Relaxed structures: Fm-3m Cu(110) on R-3c IrF3(01-12)

6 cells of Cu(110) on 2 of IrF3(01-12), with [1-10] along [2-1-10]; the film is strained by −0.2% and −3.2% in the plane and +1.2% along its normal. The learned potential PET-MAD placed the film on the substrate, for up to three pairs of terminations. DFT then relaxed up to 6 Å on each side of the interface, with the rest of the substrate held and the rest of the film rigid, and the same atoms of each slab alone.

The interface (Cu60F72Ir24), relaxed in r2SCAN+rVV10:
156
Lattice="4.8882 0 0 0 10.6822 0 0 0 48" pbc="T T F"
F 3.962 2.572 7.094
F 3.962 7.913 7.094
F 0.706 0.537 8.084
F 1.525 3.2 8.106
F 0.706 5.879 8.084
F 1.525 8.541 8.106
Ir 4.795 2.254 8.783
Ir 2.336 4.909 8.78
Ir 4.795 7.595 8.783
Ir 2.336 10.25 8.78
F 3.151 1.306 9.412
F 4.015 3.982 9.416
F 3.151 6.647 9.412
F 4.015 9.323 9.416
F 0.826 1.972 10.597
F 1.572 4.66 10.596
F 0.826 7.313 10.597
F 1.572 10.001 10.596
F 4.098 0.012 11.756
F 3.241 2.683 11.76
F 4.098 5.354 11.756
F 3.241 8.024 11.76
Ir 0 1.739 12.403
Ir 2.449 4.412 12.398
Ir 0 7.08 12.403
Ir 2.449 9.753 12.398
F 1.655 0.795 13.045
F 0.789 3.466 13.045
F 1.655 6.136 13.045
F 0.789 8.807 13.045
F 4.023 1.518 14.206
F 3.309 4.189 14.206
F 4.023 6.859 14.206
F 3.309 9.53 14.206
F 1.655 2.24 15.367
F 0.789 4.911 15.367
F 1.655 7.582 15.367
F 0.789 10.252 15.367
Ir 0 1.301 16.003
Ir 2.444 3.972 16.003
Ir 0 6.642 16.003
Ir 2.444 9.313 16.003
F 3.234 0.362 16.639
F 4.099 3.032 16.639
F 3.234 5.703 16.639
F 4.099 8.373 16.639
F 0.865 1.084 17.8
F 1.579 3.755 17.8
F 0.865 6.425 17.8
F 1.579 9.096 17.8
F 3.234 1.807 18.961
F 4.099 4.477 18.961
F 3.234 7.148 18.961
F 4.099 9.818 18.961
Ir 0 0.867 19.597
Ir 2.444 3.538 19.597
Ir 0 6.208 19.597
Ir 2.444 8.879 19.597
F 0.789 2.599 20.233
F 1.655 5.269 20.233
F 0.789 7.94 20.233
F 1.655 10.61 20.233
F 4.023 0.651 21.394
F 3.309 3.321 21.394
F 4.023 5.992 21.394
F 3.309 8.662 21.394
F 1.655 1.373 22.555
F 0.789 4.044 22.555
F 1.655 6.714 22.555
F 0.789 9.385 22.555
Ir 0.003 0.429 23.209
Ir 2.445 3.101 23.192
Ir 0.002 5.771 23.208
Ir 2.445 8.442 23.191
F 3.239 4.828 23.843
F 4.082 2.15 23.86
F 4.086 7.494 23.858
F 3.244 10.162 23.852
F 0.811 0.219 24.997
F 1.586 2.875 24.987
F 0.816 5.558 25.003
F 1.592 8.186 24.981
F 4.117 3.571 26.182
F 3.265 6.2 26.229
F 4.171 8.926 26.241
F 3.258 0.827 26.279
Ir 2.47 2.591 26.758
Ir 2.506 7.97 26.752
Ir 4.873 5.257 26.996
Ir 4.88 10.618 27.069
F 1.746 4.353 27.444
F 1.767 9.71 27.483
F 0.821 1.729 27.552
F 0.899 7.006 27.557
F 3.242 2.318 28.58
F 3.304 7.831 28.551
Cu 4.259 4.021 29.107
Cu 4.145 10.282 29.449
Cu 4.256 6.368 29.566
Cu 1.66 10.236 29.596
Cu 1.76 6.556 29.749
Cu 1.667 3.174 29.76
Cu 0.466 1.318 30.845
Cu 0.478 8.42 30.834
Cu 2.918 1.28 30.88
Cu 2.935 8.477 30.874
Cu 0.53 4.867 31.009
Cu 2.958 4.852 30.998
Cu 4.166 3.051 32.125
Cu 4.162 6.694 32.136
Cu 1.705 10.21 32.11
Cu 4.159 10.215 32.094
Cu 1.718 3.054 32.193
Cu 1.724 6.692 32.186
Cu 0.492 1.286 33.424
Cu 2.946 1.294 33.43
Cu 0.494 8.463 33.426
Cu 2.945 8.459 33.435
Cu 0.489 4.876 33.466
Cu 2.944 4.87 33.456
Cu 1.718 3.08 34.701
Cu 4.164 3.08 34.695
Cu 1.719 6.669 34.698
Cu 4.163 6.67 34.693
Cu 1.722 10.218 34.694
Cu 4.164 10.216 34.702
Cu 0.498 1.314 35.982
Cu 2.942 1.314 35.982
Cu 0.498 4.875 35.982
Cu 2.942 4.875 35.982
Cu 0.498 8.436 35.982
Cu 2.942 8.436 35.982
Cu 1.721 3.095 37.234
Cu 4.165 3.095 37.234
Cu 1.721 6.655 37.234
Cu 4.165 6.655 37.234
Cu 1.721 10.216 37.234
Cu 4.165 10.216 37.234
Cu 0.503 1.314 38.484
Cu 2.947 1.314 38.484
Cu 0.503 4.875 38.484
Cu 2.947 4.875 38.484
Cu 0.503 8.436 38.484
Cu 2.947 8.436 38.484
Cu 1.724 3.093 39.785
Cu 4.168 3.093 39.785
Cu 1.724 6.654 39.785
Cu 4.168 6.654 39.785
Cu 1.724 10.214 39.785
Cu 4.168 10.214 39.785
Cu 0.502 1.312 40.945
Cu 2.946 1.312 40.945
Cu 0.502 4.873 40.945
Cu 2.946 4.873 40.945
Cu 0.502 8.434 40.945
Cu 2.946 8.434 40.945

The strained slab of Fm-3m Cu(110) alone (Cu60), relaxed in r2SCAN+rVV10:
60
Lattice="4.8882 0 0 0 10.6822 0 0 0 25.6" pbc="T T F"
Cu 1.726 3.106 7.138
Cu 4.17 3.107 7.139
Cu 1.727 6.666 7.139
Cu 4.171 6.666 7.138
Cu 1.726 10.227 7.138
Cu 4.171 10.227 7.138
Cu 0.504 1.326 8.293
Cu 2.948 1.326 8.293
Cu 0.504 4.886 8.295
Cu 2.948 4.886 8.294
Cu 0.504 8.447 8.294
Cu 2.948 8.447 8.294
Cu 1.726 3.106 9.619
Cu 4.17 3.106 9.62
Cu 1.726 6.667 9.62
Cu 4.17 6.667 9.619
Cu 1.726 10.228 9.619
Cu 4.17 10.228 9.619
Cu 0.503 1.325 10.875
Cu 2.947 1.325 10.875
Cu 0.503 4.886 10.875
Cu 2.947 4.886 10.874
Cu 0.503 8.447 10.875
Cu 2.947 8.447 10.875
Cu 1.724 3.106 12.155
Cu 4.168 3.106 12.155
Cu 1.724 6.667 12.155
Cu 4.168 6.667 12.155
Cu 1.724 10.228 12.155
Cu 4.168 10.228 12.155
Cu 0.501 1.326 13.431
Cu 2.945 1.326 13.431
Cu 0.501 4.887 13.431
Cu 2.945 4.887 13.431
Cu 0.501 8.447 13.431
Cu 2.945 8.447 13.431
Cu 1.724 3.106 14.683
Cu 4.168 3.106 14.683
Cu 1.724 6.667 14.683
Cu 4.168 6.667 14.683
Cu 1.724 10.228 14.683
Cu 4.168 10.228 14.683
Cu 0.506 1.326 15.933
Cu 2.95 1.326 15.933
Cu 0.506 4.887 15.933
Cu 2.95 4.887 15.933
Cu 0.506 8.447 15.933
Cu 2.95 8.447 15.933
Cu 1.727 3.104 17.234
Cu 4.171 3.104 17.234
Cu 1.727 6.665 17.234
Cu 4.171 6.665 17.234
Cu 1.727 10.226 17.234
Cu 4.171 10.226 17.234
Cu 0.505 1.324 18.394
Cu 2.949 1.324 18.394
Cu 0.505 4.885 18.394
Cu 2.949 4.885 18.394
Cu 0.505 8.445 18.394
Cu 2.949 8.445 18.394
